Relaxed point defects in Ga7AlP8 (F-43m)

Each is one defect in a periodic cell, named by the atoms that it adds and removes. Nearby atoms may have rearranged, and its site needn't be the most stable one. Unless it was free, the lattice is the bulk crystal's, which may come from another functional.

Co in place of one Al atom (Al3CoGa28P32, charge -2, atomic moments summing to 1.8 μB), relaxed in r2SCAN:
64
Lattice="0 10.912 0 -10.912 0 0 0 0 10.912" pbc="T T T"
Ga -2.737 2.732 0
Ga -8.176 8.171 0
P -6.817 1.361 1.363
P -1.365 1.364 1.364
P -9.546 4.09 1.363
P -4.097 4.091 1.38
P -6.818 6.811 1.38
P -1.355 6.819 1.355
P -9.543 9.542 1.367
P -4.088 9.553 1.354
Ga -2.735 0.006 2.734
Ga 0 2.732 2.736
Ga -2.746 5.492 2.745
Ga -10.903 8.172 2.735
Ga -5.415 8.162 2.745
Ga -8.175 10.908 2.738
Ga -5.506 2.767 2.771
Ga -8.141 5.403 2.771
P -9.555 1.354 4.093
P -4.097 1.377 4.096
P -1.38 4.091 4.096
P -9.532 6.81 4.096
P -4.102 6.806 4.102
P -6.817 9.527 4.096
P -1.355 9.554 4.087
P -6.743 4.165 4.189
Ga -8.147 2.761 5.402
Co -5.397 5.511 5.398
Ga -2.745 8.163 5.416
Ga -5.459 0.001 5.456
Ga -2.772 2.768 5.504
Ga -10.907 5.45 5.457
Ga -8.141 8.136 5.504
Al 0.001 10.909 5.453
P -4.188 4.166 6.744
P -6.743 6.721 6.744
P -6.817 1.384 6.817
P -1.366 1.362 6.817
P -9.523 4.092 6.817
P -1.379 6.811 6.816
P -9.546 9.543 6.817
P -4.098 9.528 6.815
Ga -5.402 2.763 8.147
Ga -2.771 5.404 8.141
Ga -8.148 5.509 8.147
Ga -5.505 8.137 8.141
Ga -8.17 0.002 8.168
Ga -10.906 2.738 8.167
Ga -0.001 8.171 8.175
Ga -2.738 10.906 8.174
P -9.541 1.367 9.541
P -6.818 4.092 9.524
P -1.364 4.088 9.544
P -4.098 6.81 9.532
P -6.819 9.544 9.545
P -1.367 9.542 9.544
P -4.093 1.354 9.553
P -9.556 6.816 9.555
Ga -10.906 0 10.906
Ga -8.168 2.739 10.906
Ga -5.458 5.45 10.908
Al 0 5.454 10.91
Ga -2.736 8.171 10.902
Al -5.453 10.908 10.909

Co in place of one Al atom (Al3CoGa28P32, charge -4), relaxed in r2SCAN:
64
Lattice="0 10.912 0 -10.912 0 0 0 0 10.912" pbc="T T T"
Al -0.001 5.468 0
Al -5.442 10.907 -0.001
P -6.818 1.363 1.348
P -9.545 4.091 1.347
P -1.367 1.363 1.366
P -4.091 4.087 1.38
P -6.82 6.815 1.378
P -1.368 6.81 1.369
P -9.546 9.542 1.366
P -4.098 9.54 1.368
Ga -2.737 0 2.737
Ga -10.91 2.734 2.733
Ga -10.907 8.171 2.738
Ga -8.173 10.908 2.734
Ga -5.528 2.785 2.783
Ga -8.123 5.381 2.782
Ga -2.807 5.529 2.805
Ga -5.379 8.101 2.803
P -9.548 1.359 4.09
P -4.094 1.383 4.093
P -1.383 4.09 4.091
P -9.526 6.812 4.093
P -6.816 9.526 4.094
P -1.368 9.54 4.098
P -6.684 4.225 4.213
P -4.253 6.657 4.252
Ga -8.107 2.802 5.37
Ga -2.804 8.103 5.379
Al 0 10.907 5.441
Ga -5.455 0.001 5.453
Ga -2.785 2.785 5.528
Co -5.461 5.447 5.461
Ga -10.91 5.452 5.453
Ga -8.123 8.122 5.525
P -4.215 4.226 6.685
P -6.683 6.694 6.684
P -6.806 1.4 6.806
P -1.349 1.364 6.816
P -9.509 4.103 6.806
P -1.379 6.814 6.818
P -4.095 9.528 6.816
P -9.542 9.56 6.817
Ga -5.372 2.802 8.107
Ga -2.783 5.382 8.123
Ga -8.107 5.539 8.106
Ga -5.526 8.124 8.123
Ga -8.163 0.025 8.161
Ga -10.885 2.747 8.16
Ga -10.91 8.176 8.173
Ga -2.734 10.908 8.173
P -9.539 1.372 9.541
P -4.091 1.358 9.547
P -6.806 4.104 9.508
P -1.346 4.09 9.542
P -9.549 6.818 9.547
P -4.095 6.812 9.526
P -1.368 9.54 9.546
P -6.818 9.561 9.54
Ga -10.908 0.001 10.906
Ga -8.159 2.748 10.886
Ga -2.733 2.734 10.907
Ga -5.454 5.452 10.91
Ga -8.174 8.176 10.908
Ga -2.739 8.169 10.909

Co in place of one Al atom (Al3CoGa28P32, charge -3, atomic moments summing to 1 μB), loosely relaxed in r2SCAN:
64
Lattice="0 10.912 0 -10.912 0 0 0 0 10.912" pbc="T T T"
Ga -5.457 5.45 0
P -6.808 1.375 1.364
P -1.359 1.364 1.366
P -9.533 4.102 1.365
P -4.091 4.087 1.377
P -6.818 6.817 1.376
P -1.366 6.813 1.352
P -9.543 9.549 1.366
P -4.095 9.542 1.351
Ga -8.171 0.005 2.734
Ga -10.903 2.736 2.734
Ga -10.911 8.171 2.724
Ga -2.736 10.907 2.723
Ga -5.502 2.79 2.8
Ga -8.115 5.407 2.8
Ga -2.773 5.51 2.774
Ga -5.396 8.136 2.775
P -9.541 1.367 4.098
P -4.084 1.369 4.092
P -1.376 4.088 4.09
P -9.537 6.823 4.094
P -6.819 9.531 4.091
P -1.375 9.531 4.089
P -6.669 4.237 4.237
P -4.208 6.699 4.176
Ga -5.459 0.002 5.45
Ga -8.109 2.797 5.388
Ga -10.907 5.449 5.45
Ga -2.791 8.116 5.393
Al -0.004 10.905 5.443
Ga -2.763 2.765 5.511
Co -5.404 5.508 5.498
Ga -8.145 8.148 5.512
P -4.2 4.165 6.699
P -6.745 6.712 6.701
P -6.811 1.386 6.814
P -1.353 1.355 6.818
P -9.522 4.096 6.812
P -1.379 6.809 6.809
P -4.098 9.529 6.809
P -9.556 9.557 6.819
Ga -5.388 2.775 8.13
Ga -2.784 5.393 8.116
Ga -8.134 5.52 8.13
Ga -5.515 8.125 8.116
Ga -8.172 0.014 8.166
Ga -10.896 2.737 8.165
Ga -0.008 8.173 8.173
Ga -2.735 10.901 8.173
P -6.808 4.101 9.516
P -1.367 4.088 9.535
P -4.103 6.805 9.52
P -6.821 9.542 9.535
P -1.369 9.539 9.544
P -4.09 1.347 9.55
P -9.537 1.373 9.551
P -9.56 6.818 9.55
Ga -10.908 -0.001 10.905
Ga -2.736 2.726 10.909
Ga -8.159 2.75 10.9
Al -0.003 5.458 10.909
Ga -8.181 8.172 10.91
Ga -2.741 8.166 10.894
Al -5.452 10.905 10.909

Co in place of one Al atom (Al3CoGa28P32, charge -1, atomic moments summing to 2.5 μB), loosely relaxed in r2SCAN:
64
Lattice="0 10.912 0 -10.912 0 0 0 0 10.912" pbc="T T T"
Al -0.003 5.456 0.001
Al -5.451 10.904 0.001
P -6.815 1.369 1.361
P -1.36 1.362 1.36
P -9.539 4.092 1.361
P -4.088 4.09 1.365
P -6.817 6.818 1.366
P -1.368 6.818 1.368
P -9.545 9.547 1.36
P -4.089 9.539 1.367
Ga -8.177 0.002 2.725
Ga -2.727 0 2.726
Ga -10.906 2.73 2.725
Ga -5.472 2.754 2.749
Ga -8.155 5.436 2.749
Ga -10.907 8.181 2.726
Ga -2.754 5.479 2.753
Ga -5.431 8.156 2.752
P -9.548 1.36 4.091
P -4.09 1.369 4.089
P -6.765 4.143 4.144
P -1.366 4.091 4.087
P -9.539 6.817 4.09
P -6.818 9.542 4.088
P -1.368 9.539 4.088
P -4.154 6.755 4.155
Ga -5.452 -0.001 5.45
Ga -8.161 2.75 5.427
Ga -10.909 5.455 5.45
Ga -2.753 8.157 5.432
Ga -2.749 2.754 5.47
Co -5.464 5.445 5.463
Ga -8.156 8.16 5.471
Al -0.003 10.905 5.451
P -6.811 1.374 6.811
P -1.363 1.37 6.815
P -9.536 4.097 6.813
P -4.144 4.143 6.765
P -6.766 6.765 6.765
P -1.366 6.817 6.816
P -9.539 9.546 6.816
P -4.091 9.543 6.817
Ga -8.171 0.009 8.17
Ga -2.725 0.001 8.177
Ga -10.9 2.735 8.171
Ga -5.428 2.75 8.161
Ga -2.75 5.437 8.155
Ga -8.16 5.482 8.16
Ga -10.907 8.181 8.176
Ga -5.472 8.159 8.155
P -9.541 1.366 9.541
P -4.091 1.36 9.547
P -6.813 4.097 9.537
P -1.362 4.091 9.536
P -9.549 6.817 9.548
P -4.091 6.817 9.539
P -6.817 9.546 9.537
P -1.36 9.547 9.545
Ga -10.905 0.002 10.904
Ga -8.172 2.735 10.901
Ga -2.725 2.73 10.905
Ga -5.451 5.456 10.91
Ga -8.176 8.181 10.906
Ga -2.726 8.18 10.906

Co in place of one Al atom (Al3CoGa28P32, charge +1, atomic moments summing to 1 μB), loosely relaxed in r2SCAN:
64
Lattice="0 10.912 0 -10.912 0 0 0 0 10.912" pbc="T T T"
Ga -8.182 2.725 0.002
Al -10.911 5.47 -0.001
Al -5.438 10.909 -0.001
P -6.813 1.38 1.38
P -1.359 1.367 1.358
P -9.529 4.094 1.379
P -4.086 4.102 1.365
P -6.805 6.821 1.366
P -1.37 6.822 1.369
P -9.54 9.548 1.358
P -4.085 9.538 1.369
Ga -8.178 0.005 2.725
Ga -10.903 2.729 2.725
Ga -8.154 5.488 2.75
Ga -2.745 5.474 2.745
Ga -10.91 8.193 2.714
Ga -5.434 8.164 2.745
Ga -2.715 10.909 2.714
Ga -5.421 2.756 2.75
P -9.533 1.375 4.094
P -4.093 1.35 4.092
P -1.366 4.102 4.085
P -9.558 6.815 4.093
P -6.806 9.542 4.086
P -1.37 9.537 4.084
P -6.742 4.168 4.204
P -4.188 6.721 4.186
Ga -2.752 2.757 5.42
Ga -8.154 8.158 5.421
Ga -2.746 8.163 5.434
Al 0 10.909 5.437
Ga -8.166 2.742 5.468
Ga -10.909 5.447 5.46
Co -5.464 5.446 5.461
Ga -5.46 10.91 5.459
P -4.207 4.17 6.74
P -6.739 6.703 6.741
P -6.822 1.356 6.821
P -1.381 1.38 6.812
P -9.552 4.085 6.821
P -1.367 6.822 6.804
P -9.53 9.528 6.813
P -4.086 9.542 6.806
Ga -2.725 0.006 8.177
Ga -5.469 2.743 8.166
Ga -0.003 2.726 8.181
Ga -8.166 5.437 8.165
Ga -2.75 5.488 8.154
Ga -10.903 8.181 8.177
Ga -5.421 8.159 8.154
Ga -8.181 10.905 8.181
P -9.548 1.359 9.546
P -4.095 1.376 9.532
P -1.38 4.095 9.528
P -9.532 6.812 9.531
P -6.814 9.528 9.529
P -1.359 9.549 9.538
P -6.823 4.085 9.553
P -4.093 6.815 9.558
Ga -10.905 0.002 10.905
Ga -2.725 2.73 10.903
Ga -5.46 5.447 10.909
Ga -8.177 8.181 10.903
Ga -2.714 8.194 10.91
